Relaxed structures from a DFT study of interstitial Al at the Lomer edge dislocation in Si (Fd-3m)

They can include metastable forms and reference structures, such as a clean host or a free molecule. Learned potentials proposed many of the starting structures, and made any amorphous part.

The defect in the dipole's cell (AlSi560, charge +1), relaxed in r2SCAN:
561
Lattice="19.118 -19.3038 -1.9265 19.1181 19.3038 1.9234 0 0 15.3992" pbc="T T T"
Si 27.35 -6.089 -0.081
Si 19.202 -17.249 -0.002
Si 21.218 -15.868 -0.002
Si 17.397 -15.837 -0.002
Si 15.893 -11.68 -0.001
Si 19.627 -11.74 -0.002
Si 23.465 -11.739 -0.003
Si 12.126 -11.556 -0.001
Si 25.449 -10.382 -0.006
Si 10.194 -10.291 -0.001
Si 14.049 -10.293 -0.002
Si 17.782 -10.319 -0.002
Si 21.551 -10.348 -0.003
Si 8.273 -6.474 -0.001
Si 12.114 -6.473 -0.002
Si 15.822 -6.312 -0.002
Si 19.522 -6.196 -0.003
Si 23.377 -6.173 0
Si 31.297 -6.043 -0.003
Si 10.193 -5.239 -0.001
Si 6.491 -5.024 -0.001
Si 13.896 -5.024 -0.002
Si 17.571 -4.814 -0.003
Si 21.381 -4.801 -0.003
Si 25.263 -4.732 -0.029
Si 33.354 -4.736 -0.004
Si 29.339 -4.565 -0.034
Si 9.002 -1.247 -0.002
Si 11.383 -1.247 -0.001
Si 5.414 -0.767 -0.001
Si 14.969 -0.764 -0.003
Si 1.547 -0.71 -0.001
Si 18.835 -0.706 -0.005
Si 35.916 -0.664 -0.006
Si 22.68 -0.63 -0.024
Si 26.641 -0.523 -0.028
Si 32 -0.517 -0.018
Si 18.858 -18.591 1.924
Si 17.582 -14.483 1.924
Si 21.394 -14.498 1.923
Si 19.534 -13.106 1.923
Si 23.396 -13.141 1.922
Si 15.827 -12.992 1.924
Si 10.194 -9.012 1.924
Si 14.049 -9.01 1.923
Si 17.78 -8.985 1.923
Si 21.545 -8.959 1.922
Si 25.438 -8.951 1.922
Si 29.327 -8.946 1.922
Si 8.262 -7.747 1.924
Si 12.125 -7.747 1.924
Si 15.892 -7.623 1.923
Si 19.624 -7.561 1.923
Si 23.466 -7.575 1.922
Si 27.379 -7.516 1.922
Al 27.279 -4.514 1.922
Si 10.191 -3.995 1.924
Si 6.585 -3.725 1.924
Si 13.797 -3.724 1.924
Si 17.367 -3.461 1.923
Si 21.161 -3.441 1.923
Si 25.034 -3.267 1.922
Si 33.523 -3.347 1.922
Si 29.405 -3.039 1.922
Si 8.505 -2.479 1.924
Si 11.878 -2.479 1.924
Si 4.992 -2.099 1.925
Si 15.387 -2.096 1.923
Si 19.165 -2.048 1.924
Si 35.604 -2.016 1.922
Si 22.922 -1.943 1.922
Si 27.013 -1.841 1.922
Si 31.699 -1.842 1.922
Si 7.94 1.892 1.924
Si 12.447 1.893 1.924
Si 3.94 2.019 1.924
Si 16.446 2.023 1.923
Si 20.296 2.066 1.923
Si 24.097 2.109 1.923
Si 34.529 2.109 1.921
Si 27.622 2.481 1.922
Si 31.002 2.482 1.923
Si 10.193 3.106 1.924
Si 6.045 3.339 1.924
Si 14.341 3.341 1.924
Si 18.281 3.444 1.924
Si 22.109 3.468 1.923
Si 25.7 3.726 1.923
Si 32.926 3.725 1.922
Si 29.312 3.995 1.922
Si 8.258 7.474 1.923
Si 12.136 7.476 1.923
Si 16.038 7.57 1.924
Si 19.879 7.564 1.923
Si 23.613 7.624 1.923
Si 27.38 7.748 1.923
Si 10.197 8.913 1.92
Si 14.058 8.933 1.923
Si 17.956 8.957 1.924
Si 21.724 8.985 1.923
Si 25.456 9.011 1.923
Si 23.683 12.992 1.922
Si 16.121 13.133 1.923
Si 19.981 13.107 1.923
Si 18.12 14.498 1.923
Si 21.932 14.487 1.923
Si 19.202 -17.249 3.849
Si 21.218 -15.868 3.848
Si 15.893 -11.68 3.848
Si 19.627 -11.74 3.848
Si 23.465 -11.739 3.848
Si 12.125 -11.556 3.848
Si 10.194 -10.291 3.849
Si 14.049 -10.293 3.848
Si 17.782 -10.319 3.848
Si 21.551 -10.347 3.848
Si 8.273 -6.474 3.849
Si 12.113 -6.473 3.849
Si 15.822 -6.312 3.849
Si 19.522 -6.196 3.848
Si 23.377 -6.173 3.844
Si 31.297 -6.043 3.848
Si 10.193 -5.239 3.849
Si 6.491 -5.024 3.849
Si 13.895 -5.024 3.849
Si 17.571 -4.814 3.849
Si 21.382 -4.801 3.848
Si 33.355 -4.736 3.849
Si 9.002 -1.247 3.849
Si 11.383 -1.247 3.849
Si 5.414 -0.767 3.85
Si 14.969 -0.764 3.849
Si 35.917 -0.664 3.85
Si 7.547 0.543 3.849
Si 12.837 0.544 3.849
Si 3.608 0.667 3.85
Si 16.774 0.671 3.849
Si 24.507 0.778 3.85
Si 28.125 1.247 3.843
Si 30.51 1.246 3.846
Si 10.195 4.567 3.849
Si 6.17 4.736 3.849
Si 14.218 4.738 3.849
Si 18.108 4.812 3.849
Si 21.925 4.821 3.85
Si 25.608 5.026 3.848
Si 33.017 5.025 3.847
Si 29.312 5.24 3.847
Si 8.232 6.028 3.849
Si 12.156 6.03 3.849
Si 16.107 6.169 3.849
Si 19.973 6.199 3.849
Si 23.679 6.312 3.848
Si 27.391 6.474 3.848
Si 31.233 6.474 3.847
Si 17.959 10.346 3.849
Si 21.725 10.32 3.848
Si 25.457 10.294 3.848
Si 14.065 10.366 3.849
Si 16.042 11.734 3.849
Si 19.881 11.741 3.848
Si 23.614 11.681 3.848
Si 12.137 11.816 3.849
Si 22.127 15.841 3.848
Si 18.315 15.865 3.848
Si 20.323 17.251 3.848
Si 17.398 -15.835 3.851
Si 25.449 -10.382 3.851
Si 27.35 -6.089 3.926
Si 25.263 -4.732 3.873
Si 29.339 -4.565 3.878
Si 1.547 -0.71 3.85
Si 18.835 -0.706 3.852
Si 22.68 -0.63 3.87
Si 26.641 -0.523 3.873
Si 32 -0.517 3.862
Si 20.628 0.733 3.858
Si 34.122 0.784 3.855
Si 18.853 -18.593 5.773
Si 17.582 -14.481 5.775
Si 21.394 -14.498 5.773
Si 19.534 -13.105 5.774
Si 23.395 -13.141 5.773
Si 15.826 -12.992 5.773
Si 10.194 -9.012 5.774
Si 14.048 -9.011 5.774
Si 17.78 -8.985 5.773
Si 21.548 -8.955 5.771
Si 25.433 -8.96 5.784
Si 29.334 -8.955 5.785
Si 8.262 -7.748 5.774
Si 12.125 -7.747 5.774
Si 15.891 -7.624 5.774
Si 19.624 -7.562 5.774
Si 23.469 -7.571 5.777
Si 27.38 -7.556 5.843
Si 10.193 -3.994 5.774
Si 6.584 -3.724 5.774
Si 13.803 -3.723 5.774
Si 17.383 -3.459 5.774
Si 21.208 -3.434 5.775
Si 25.148 -3.32 5.788
Si 33.472 -3.341 5.775
Si 29.322 -3.086 5.788
Si 8.505 -2.479 5.774
Si 11.881 -2.479 5.774
Si 4.988 -2.1 5.774
Si 15.397 -2.097 5.773
Si 19.19 -2.051 5.774
Si 23.036 -2.005 5.776
Si 35.577 -2.018 5.773
Si 27.053 -1.888 5.781
Si 31.587 -1.883 5.773
Si 7.94 1.892 5.774
Si 12.446 1.893 5.774
Si 3.94 2.019 5.775
Si 16.445 2.023 5.775
Si 20.293 2.069 5.782
Si 24.096 2.108 5.778
Si 34.532 2.111 5.779
Si 27.622 2.478 5.771
Si 31.002 2.48 5.772
Si 10.193 3.106 5.774
Si 6.045 3.339 5.774
Si 14.34 3.341 5.774
Si 18.279 3.447 5.777
Si 22.109 3.468 5.776
Si 25.7 3.724 5.772
Si 32.925 3.724 5.772
Si 29.312 3.993 5.771
Si 8.258 7.474 5.774
Si 12.136 7.476 5.775
Si 16.038 7.571 5.774
Si 19.879 7.565 5.774
Si 23.613 7.624 5.773
Si 27.38 7.748 5.773
Si 10.197 8.913 5.778
Si 14.058 8.933 5.774
Si 17.955 8.957 5.774
Si 21.724 8.985 5.773
Si 25.457 9.011 5.773
Si 23.683 12.992 5.773
Si 16.121 13.133 5.775
Si 19.981 13.107 5.774
Si 18.12 14.498 5.774
Si 21.932 14.487 5.773
Si 19.2 -17.25 7.697
Si 21.216 -15.87 7.696
Si 17.394 -15.839 7.698
Si 15.892 -11.68 7.698
Si 19.628 -11.738 7.697
Si 23.462 -11.743 7.701
Si 12.124 -11.557 7.698
Si 25.442 -10.386 7.707
Si 10.193 -10.292 7.699
Si 14.048 -10.294 7.698
Si 17.782 -10.32 7.698
Si 21.552 -10.346 7.698
Si 8.273 -6.473 7.699
Si 12.114 -6.473 7.698
Si 15.823 -6.311 7.698
Si 19.526 -6.195 7.698
Si 23.391 -6.167 7.699
Si 27.35 -6.034 7.707
Si 31.28 -6.034 7.699
Si 10.193 -5.239 7.699
Si 6.491 -5.024 7.699
Si 13.896 -5.024 7.699
Si 17.574 -4.816 7.698
Si 21.39 -4.806 7.698
Si 25.283 -4.743 7.699
Si 33.342 -4.74 7.698
Si 29.317 -4.574 7.699
Si 9.003 -1.247 7.698
Si 11.384 -1.247 7.699
Si 5.412 -0.768 7.699
Si 14.973 -0.765 7.698
Si 1.543 -0.71 7.7
Si 18.844 -0.708 7.699
Si 22.711 -0.656 7.703
Si 35.908 -0.665 7.698
Si 26.66 -0.536 7.703
Si 31.969 -0.536 7.701
Si 7.546 0.542 7.699
Si 12.839 0.543 7.699
Si 3.606 0.666 7.699
Si 16.78 0.668 7.698
Si 20.647 0.719 7.701
Si 24.523 0.771 7.699
Si 34.105 0.772 7.698
Si 28.124 1.247 7.697
Si 30.505 1.247 7.697
Si 10.195 4.567 7.699
Si 6.169 4.736 7.699
Si 14.219 4.738 7.7
Si 18.106 4.815 7.701
Si 21.925 4.822 7.7
Si 25.608 5.025 7.697
Si 33.016 5.025 7.697
Si 29.312 5.238 7.696
Si 8.232 6.028 7.7
Si 12.157 6.029 7.701
Si 16.105 6.171 7.7
Si 19.973 6.199 7.699
Si 23.68 6.312 7.697
Si 27.391 6.473 7.697
Si 31.232 6.473 7.696
Si 17.959 10.347 7.699
Si 21.725 10.32 7.698
Si 25.457 10.294 7.698
Si 14.062 10.368 7.699
Si 16.042 11.733 7.7
Si 19.881 11.741 7.699
Si 23.614 11.681 7.698
Si 12.135 11.817 7.705
Si 22.12 15.842 7.698
Si 18.297 15.867 7.699
Si 20.313 17.251 7.698
Si 18.853 -18.593 9.622
Si 17.582 -14.481 9.62
Si 21.391 -14.502 9.622
Si 19.534 -13.105 9.621
Si 23.391 -13.148 9.622
Si 15.826 -12.992 9.623
Si 10.194 -9.012 9.624
Si 14.048 -9.01 9.623
Si 17.781 -8.984 9.623
Si 21.548 -8.956 9.622
Si 25.445 -8.939 9.622
Si 29.317 -8.931 9.622
Si 8.262 -7.747 9.624
Si 12.125 -7.747 9.623
Si 15.892 -7.623 9.623
Si 19.625 -7.562 9.622
Si 23.467 -7.572 9.622
Si 27.375 -7.49 9.622
Si 10.193 -3.994 9.623
Si 6.583 -3.723 9.624
Si 13.804 -3.723 9.623
Si 17.385 -3.46 9.622
Si 21.21 -3.435 9.622
Si 25.16 -3.337 9.622
Si 33.467 -3.341 9.622
Si 29.314 -3.104 9.622
Si 8.505 -2.479 9.623
Si 11.882 -2.479 9.624
Si 4.987 -2.1 9.624
Si 15.398 -2.098 9.623
Si 19.193 -2.052 9.623
Si 23.048 -2.017 9.622
Si 35.573 -2.02 9.621
Si 27.056 -1.894 9.622
Si 31.574 -1.892 9.622
Si 7.939 1.891 9.623
Si 12.448 1.893 9.623
Si 3.939 2.019 9.624
Si 16.449 2.021 9.622
Si 20.3 2.063 9.623
Si 24.101 2.105 9.623
Si 34.525 2.105 9.621
Si 27.623 2.481 9.621
Si 31.003 2.48 9.622
Si 10.193 3.105 9.623
Si 6.044 3.338 9.623
Si 14.344 3.338 9.623
Si 18.284 3.443 9.623
Si 22.113 3.465 9.623
Si 25.701 3.725 9.622
Si 32.925 3.724 9.622
Si 29.313 3.994 9.622
Si 8.258 7.475 9.625
Si 12.138 7.471 9.629
Si 16.036 7.573 9.624
Si 19.879 7.566 9.623
Si 23.614 7.624 9.622
Si 27.38 7.747 9.622
Si 10.203 8.909 9.634
Si 14.057 8.934 9.625
Si 17.955 8.957 9.624
Si 21.724 8.985 9.623
Si 25.457 9.01 9.623
Si 23.682 12.993 9.622
Si 16.115 13.136 9.624
Si 19.978 13.108 9.623
Si 18.115 14.497 9.624
Si 21.93 14.487 9.623
Si 19.201 -17.249 11.547
Si 21.217 -15.87 11.547
Si 17.398 -15.835 11.544
Si 15.892 -11.68 11.548
Si 19.628 -11.739 11.547
Si 23.462 -11.744 11.543
Si 12.125 -11.556 11.548
Si 25.442 -10.387 11.537
Si 10.194 -10.291 11.548
Si 14.049 -10.294 11.548
Si 17.782 -10.32 11.547
Si 21.551 -10.347 11.546
Si 8.273 -6.473 11.549
Si 12.114 -6.473 11.548
Si 15.823 -6.311 11.548
Si 19.526 -6.195 11.547
Si 23.391 -6.167 11.545
Si 27.35 -6.034 11.537
Si 31.28 -6.034 11.545
Si 10.193 -5.239 11.548
Si 6.491 -5.024 11.548
Si 13.896 -5.024 11.548
Si 17.574 -4.816 11.547
Si 21.39 -4.806 11.546
Si 25.283 -4.743 11.545
Si 33.342 -4.74 11.546
Si 29.316 -4.573 11.546
Si 9.003 -1.247 11.548
Si 11.384 -1.246 11.548
Si 5.412 -0.768 11.549
Si 14.973 -0.765 11.547
Si 1.543 -0.711 11.549
Si 18.843 -0.708 11.546
Si 22.711 -0.656 11.542
Si 35.908 -0.665 11.545
Si 26.66 -0.536 11.541
Si 31.969 -0.536 11.543
Si 7.546 0.542 11.548
Si 12.839 0.543 11.548
Si 3.605 0.666 11.549
Si 16.78 0.668 11.547
Si 20.647 0.719 11.544
Si 24.523 0.771 11.546
Si 34.104 0.772 11.544
Si 28.124 1.247 11.546
Si 30.505 1.247 11.547
Si 10.195 4.565 11.548
Si 6.169 4.735 11.548
Si 14.222 4.733 11.548
Si 18.106 4.814 11.545
Si 21.925 4.822 11.546
Si 25.608 5.025 11.547
Si 33.016 5.025 11.547
Si 29.311 5.238 11.548
Si 8.232 6.027 11.548
Si 12.162 6.021 11.548
Si 16.106 6.17 11.547
Si 19.973 6.199 11.547
Si 23.68 6.312 11.547
Si 27.391 6.473 11.547
Si 31.232 6.473 11.547
Si 17.957 10.348 11.549
Si 21.725 10.32 11.547
Si 25.457 10.294 11.547
Si 14.06 10.369 11.549
Si 16.04 11.734 11.549
Si 19.88 11.741 11.548
Si 23.614 11.681 11.547
Si 12.133 11.819 11.549
Si 22.119 15.842 11.548
Si 18.295 15.867 11.548
Si 20.311 17.25 11.548
Si 27.38 -7.556 13.401
Si 18.858 -18.591 13.472
Si 17.582 -14.483 13.472
Si 21.394 -14.499 13.472
Si 19.533 -13.106 13.472
Si 23.395 -13.141 13.47
Si 15.827 -12.992 13.473
Si 10.194 -9.012 13.473
Si 14.048 -9.01 13.473
Si 17.78 -8.985 13.472
Si 21.548 -8.956 13.472
Si 25.432 -8.96 13.46
Si 29.334 -8.955 13.459
Si 8.262 -7.747 13.473
Si 12.125 -7.747 13.473
Si 15.891 -7.623 13.472
Si 19.624 -7.562 13.471
Si 23.469 -7.571 13.467
Si 10.193 -3.994 13.473
Si 6.583 -3.724 13.473
Si 13.803 -3.723 13.473
Si 17.383 -3.459 13.471
Si 21.207 -3.433 13.469
Si 25.148 -3.32 13.455
Si 33.472 -3.341 13.469
Si 29.322 -3.086 13.456
Si 8.505 -2.479 13.473
Si 11.881 -2.479 13.473
Si 4.988 -2.1 13.474
Si 15.397 -2.097 13.472
Si 19.19 -2.05 13.471
Si 23.036 -2.004 13.468
Si 35.577 -2.018 13.47
Si 27.053 -1.888 13.463
Si 31.586 -1.883 13.471
Si 7.94 1.891 13.473
Si 12.447 1.893 13.473
Si 3.94 2.019 13.473
Si 16.446 2.022 13.472
Si 20.293 2.069 13.463
Si 24.096 2.107 13.467
Si 34.532 2.111 13.463
Si 27.622 2.478 13.472
Si 31.002 2.48 13.473
Si 10.193 3.105 13.473
Si 6.045 3.338 13.473
Si 14.342 3.339 13.473
Si 18.279 3.446 13.469
Si 22.109 3.467 13.47
Si 25.7 3.724 13.473
Si 32.925 3.724 13.472
Si 29.312 3.993 13.473
Si 8.258 7.475 13.471
Si 12.139 7.471 13.468
Si 16.038 7.571 13.473
Si 19.879 7.564 13.472
Si 23.613 7.624 13.472
Si 27.38 7.748 13.472
Si 10.203 8.908 13.463
Si 14.058 8.932 13.472
Si 17.956 8.957 13.473
Si 21.724 8.985 13.472
Si 25.457 9.01 13.472
Si 23.682 12.993 13.472
Si 16.115 13.136 13.473
Si 19.978 13.108 13.473
Si 18.115 14.497 13.473
Si 21.93 14.487 13.473
Si 7.546 0.542 15.398
Si 12.837 0.544 15.398
Si 3.608 0.667 15.399
Si 16.775 0.67 15.397
Si 20.628 0.733 15.387
Si 24.507 0.778 15.395
Si 34.122 0.784 15.388
Si 28.125 1.247 15.4
Si 30.51 1.246 15.399
Si 10.195 4.567 15.398
Si 6.169 4.736 15.398
Si 14.219 4.737 15.398
Si 18.108 4.812 15.397
Si 21.925 4.821 15.396
Si 25.608 5.026 15.397
Si 33.017 5.025 15.396
Si 29.312 5.24 15.397
Si 8.232 6.028 15.396
Si 12.157 6.029 15.396
Si 16.107 6.169 15.398
Si 19.973 6.199 15.397
Si 23.679 6.312 15.397
Si 27.391 6.474 15.397
Si 31.233 6.474 15.396
Si 17.959 10.346 15.397
Si 21.725 10.32 15.397
Si 25.457 10.294 15.397
Si 14.063 10.367 15.398
Si 16.042 11.733 15.397
Si 19.881 11.741 15.397
Si 23.614 11.681 15.397
Si 12.135 11.817 15.392
Si 22.12 15.842 15.397
Si 18.297 15.867 15.397
Si 20.313 17.251 15.397
